Relaxed structures: Fm-3m Pt(111) on Fm-3m NaBr(100)

15 cells of Pt(111) on 6 of NaBr(100), with [10-1] along [011]; the film is strained by +3.7% and −0.2% in the plane and −2.1% along its normal. The learned potential PET-MAD placed the film on the substrate, for up to three pairs of terminations. DFT then relaxed up to 6 Å on each side of the interface, with the rest of the substrate held and the rest of the film rigid, and the same atoms of each slab alone.

The interface (Br42Na42Pt90), relaxed in r2SCAN+rVV10:
174
Lattice="-8.3299 0 0 -4.165 -12.4949 0 0 0 44.8" pbc="T T F"
Br -10.411 -10.418 6.6
Br -6.246 -10.418 6.6
Br -10.411 -6.253 6.6
Br -6.246 -6.253 6.6
Br -6.246 -2.088 6.6
Br -2.081 -2.088 6.6
Na -8.327 -8.333 6.729
Na -4.162 -8.333 6.729
Na -8.327 -4.168 6.729
Na -4.162 -4.168 6.729
Na -8.327 -0.003 6.729
Na -4.162 -0.003 6.729
Na -10.404 -10.41 9.591
Na -6.239 -10.41 9.591
Br -8.33 -8.333 9.628
Br -4.165 -8.333 9.628
Na -10.404 -6.245 9.591
Na -6.239 -6.245 9.591
Br -8.33 -4.168 9.628
Br -4.165 -4.168 9.628
Na -6.239 -2.08 9.591
Na -2.074 -2.08 9.591
Br -8.33 -0.003 9.628
Br -4.165 -0.003 9.628
Br -10.412 -10.412 12.561
Br -6.247 -10.412 12.561
Na -8.33 -8.33 12.561
Na -4.165 -8.33 12.561
Br -6.247 -6.247 12.561
Br -2.083 -6.247 12.561
Na -8.33 -4.165 12.561
Na -4.165 -4.165 12.561
Br -6.247 -2.083 12.561
Br -2.083 -2.083 12.561
Na -4.165 0 12.561
Na 0 0 12.561
Na -10.412 -10.412 15.506
Na -6.247 -10.412 15.506
Br -8.33 -8.33 15.506
Br -4.165 -8.33 15.506
Na -6.247 -6.247 15.506
Na -2.083 -6.247 15.506
Br -8.33 -4.165 15.506
Br -4.165 -4.165 15.506
Na -6.247 -2.083 15.506
Na -2.083 -2.083 15.506
Br -4.165 0 15.506
Br 0 0 15.506
Br -10.412 -10.412 18.451
Br -6.247 -10.412 18.451
Na -8.33 -8.33 18.451
Na -4.165 -8.33 18.451
Br -6.247 -6.247 18.451
Br -2.083 -6.247 18.451
Na -8.33 -4.165 18.451
Na -4.165 -4.165 18.451
Br -6.247 -2.083 18.451
Br -2.083 -2.083 18.451
Na -4.165 0 18.451
Na 0 0 18.451
Na -6.253 -10.417 21.348
Na -10.417 -10.415 21.352
Br -8.334 -8.315 21.398
Br -4.171 -8.328 21.364
Na -6.248 -6.267 21.379
Na -2.091 -6.264 21.373
Br -4.175 -4.167 21.396
Na -6.247 -2.074 21.381
Na -2.092 -2.075 21.378
Br -8.332 -0.029 21.408
Br -4.173 -0.015 21.372
Br -8.329 -4.165 21.472
Br -10.42 -10.424 24.222
Br -6.257 -10.418 24.209
Na -8.329 -12.444 24.331
Na -4.169 -8.398 24.324
Br -2.15 -6.306 24.322
Na -4.163 -4.192 24.31
Na -4.186 -12.474 24.409
Na -8.345 -8.366 24.398
Br -6.197 -6.309 24.361
Na -8.355 -4.191 24.448
Br -6.191 -2.051 24.394
Br -2.157 -2.055 24.35
Pt -5.645 -6.68 27.078
Pt -2.833 -6.676 27.088
Pt -5.642 -1.687 27.059
Pt -2.831 -1.685 27.071
Pt -11.175 -11.676 27.174
Pt -8.399 -11.657 27.209
Pt -5.628 -11.68 27.172
Pt -9.797 -9.19 27.154
Pt -7.012 -9.195 27.162
Pt -4.237 -9.197 27.201
Pt -8.405 -6.69 27.193
Pt -7.02 -4.197 27.212
Pt -4.234 -4.181 27.225
Pt -1.459 -4.195 27.206
Pt -8.404 -1.684 27.193
Pt -4.228 -0.855 29.334
Pt -9.777 -10.797 29.434
Pt -6.996 -10.799 29.436
Pt -4.223 -10.814 29.43
Pt -8.39 -8.325 29.406
Pt -5.618 -8.284 29.394
Pt -2.83 -8.286 29.396
Pt -9.782 -5.813 29.429
Pt -6.995 -5.815 29.425
Pt -4.225 -5.841 29.375
Pt -8.391 -3.316 29.432
Pt -5.619 -3.289 29.412
Pt -2.832 -3.289 29.416
Pt -6.992 -0.808 29.402
Pt -1.457 -0.807 29.409
Pt -9.759 -12.442 31.578
Pt -7.004 -12.442 31.581
Pt -4.215 -12.433 31.602
Pt -11.156 -9.925 31.596
Pt -8.379 -9.929 31.609
Pt -5.601 -9.924 31.597
Pt -9.767 -7.436 31.593
Pt -6.989 -7.435 31.591
Pt -4.213 -7.426 31.587
Pt -8.378 -4.936 31.61
Pt -5.594 -4.932 31.588
Pt -2.835 -4.932 31.588
Pt -6.989 -2.431 31.594
Pt -4.215 -2.425 31.591
Pt -1.439 -2.432 31.597
Pt -11.15 -11.555 33.78
Pt -8.373 -11.555 33.78
Pt -5.597 -11.555 33.78
Pt -9.762 -9.056 33.78
Pt -6.985 -9.056 33.78
Pt -4.208 -9.056 33.78
Pt -8.373 -6.557 33.78
Pt -5.597 -6.557 33.78
Pt -2.82 -6.557 33.78
Pt -6.985 -4.058 33.78
Pt -4.208 -4.058 33.78
Pt -1.432 -4.058 33.78
Pt -8.373 -1.559 33.78
Pt -5.597 -1.559 33.78
Pt -2.82 -1.559 33.78
Pt -9.759 -10.703 35.977
Pt -6.982 -10.703 35.977
Pt -4.206 -10.703 35.977
Pt -8.371 -8.204 35.977
Pt -5.594 -8.204 35.977
Pt -2.817 -8.204 35.977
Pt -9.759 -5.705 35.977
Pt -6.982 -5.705 35.977
Pt -4.206 -5.705 35.977
Pt -8.371 -3.206 35.977
Pt -5.594 -3.206 35.977
Pt -2.817 -3.206 35.977
Pt -6.982 -0.707 35.977
Pt -4.206 -0.707 35.977
Pt -1.429 -0.707 35.977
Pt -9.755 -12.351 38.216
Pt -6.979 -12.351 38.216
Pt -4.202 -12.351 38.216
Pt -11.144 -9.852 38.216
Pt -8.367 -9.852 38.216
Pt -5.59 -9.852 38.216
Pt -9.755 -7.353 38.216
Pt -6.979 -7.353 38.216
Pt -4.202 -7.353 38.216
Pt -8.367 -4.854 38.216
Pt -5.59 -4.854 38.216
Pt -2.814 -4.854 38.216
Pt -6.979 -2.355 38.216
Pt -4.202 -2.355 38.216
Pt -1.425 -2.355 38.216

The strained slab of Fm-3m Pt(111) alone (Pt90), relaxed in r2SCAN+rVV10:
90
Lattice="-8.3299 0 0 -4.165 -12.4949 0 0 0 25.6" pbc="T T F"
Pt -11.186 -11.716 7.285
Pt -8.41 -11.714 7.285
Pt -5.633 -11.717 7.285
Pt -9.798 -9.216 7.285
Pt -7.021 -9.217 7.285
Pt -4.245 -9.217 7.285
Pt -8.41 -6.718 7.285
Pt -5.633 -6.719 7.285
Pt -2.857 -6.718 7.285
Pt -7.021 -4.22 7.285
Pt -4.245 -4.218 7.285
Pt -1.468 -4.22 7.285
Pt -8.409 -1.72 7.285
Pt -5.633 -1.719 7.285
Pt -2.856 -1.72 7.285
Pt -9.789 -10.843 9.526
Pt -7.012 -10.844 9.526
Pt -4.236 -10.844 9.526
Pt -8.401 -8.345 9.526
Pt -5.624 -8.345 9.526
Pt -2.848 -8.345 9.526
Pt -9.79 -5.846 9.526
Pt -7.013 -5.846 9.526
Pt -4.236 -5.846 9.526
Pt -8.401 -3.347 9.526
Pt -5.624 -3.346 9.526
Pt -2.848 -3.347 9.526
Pt -7.013 -0.848 9.526
Pt -4.236 -0.847 9.526
Pt -1.459 -0.848 9.526
Pt -9.78 -12.474 11.712
Pt -7.003 -12.474 11.712
Pt -4.227 -12.474 11.712
Pt -11.168 -9.975 11.712
Pt -8.392 -9.974 11.712
Pt -5.615 -9.975 11.712
Pt -9.78 -7.476 11.712
Pt -7.003 -7.476 11.712
Pt -4.227 -7.475 11.712
Pt -8.392 -4.977 11.711
Pt -5.615 -4.976 11.712
Pt -2.839 -4.977 11.711
Pt -7.003 -2.478 11.712
Pt -4.227 -2.477 11.712
Pt -1.45 -2.478 11.712
Pt -11.163 -11.605 13.899
Pt -8.386 -11.605 13.899
Pt -5.609 -11.605 13.899
Pt -9.774 -9.106 13.899
Pt -6.998 -9.106 13.899
Pt -4.221 -9.106 13.899
Pt -8.386 -6.607 13.899
Pt -5.609 -6.607 13.899
Pt -2.833 -6.607 13.899
Pt -6.998 -4.108 13.899
Pt -4.221 -4.108 13.899
Pt -1.444 -4.108 13.899
Pt -8.386 -1.609 13.899
Pt -5.609 -1.609 13.899
Pt -2.833 -1.609 13.899
Pt -9.771 -10.752 16.097
Pt -6.995 -10.752 16.097
Pt -4.218 -10.752 16.097
Pt -8.383 -8.253 16.097
Pt -5.607 -8.253 16.097
Pt -2.83 -8.253 16.097
Pt -9.771 -5.754 16.097
Pt -6.995 -5.754 16.097
Pt -4.218 -5.754 16.097
Pt -8.383 -3.255 16.097
Pt -5.607 -3.255 16.097
Pt -2.83 -3.255 16.097
Pt -6.995 -0.756 16.097
Pt -4.218 -0.756 16.097
Pt -1.442 -0.756 16.097
Pt -9.768 -12.401 18.335
Pt -6.991 -12.401 18.335
Pt -4.215 -12.401 18.335
Pt -11.156 -9.902 18.335
Pt -8.38 -9.902 18.335
Pt -5.603 -9.902 18.335
Pt -9.768 -7.403 18.335
Pt -6.991 -7.403 18.335
Pt -4.215 -7.403 18.335
Pt -8.38 -4.904 18.335
Pt -5.603 -4.904 18.335
Pt -2.826 -4.904 18.335
Pt -6.991 -2.405 18.335
Pt -4.215 -2.405 18.335
Pt -1.438 -2.405 18.335
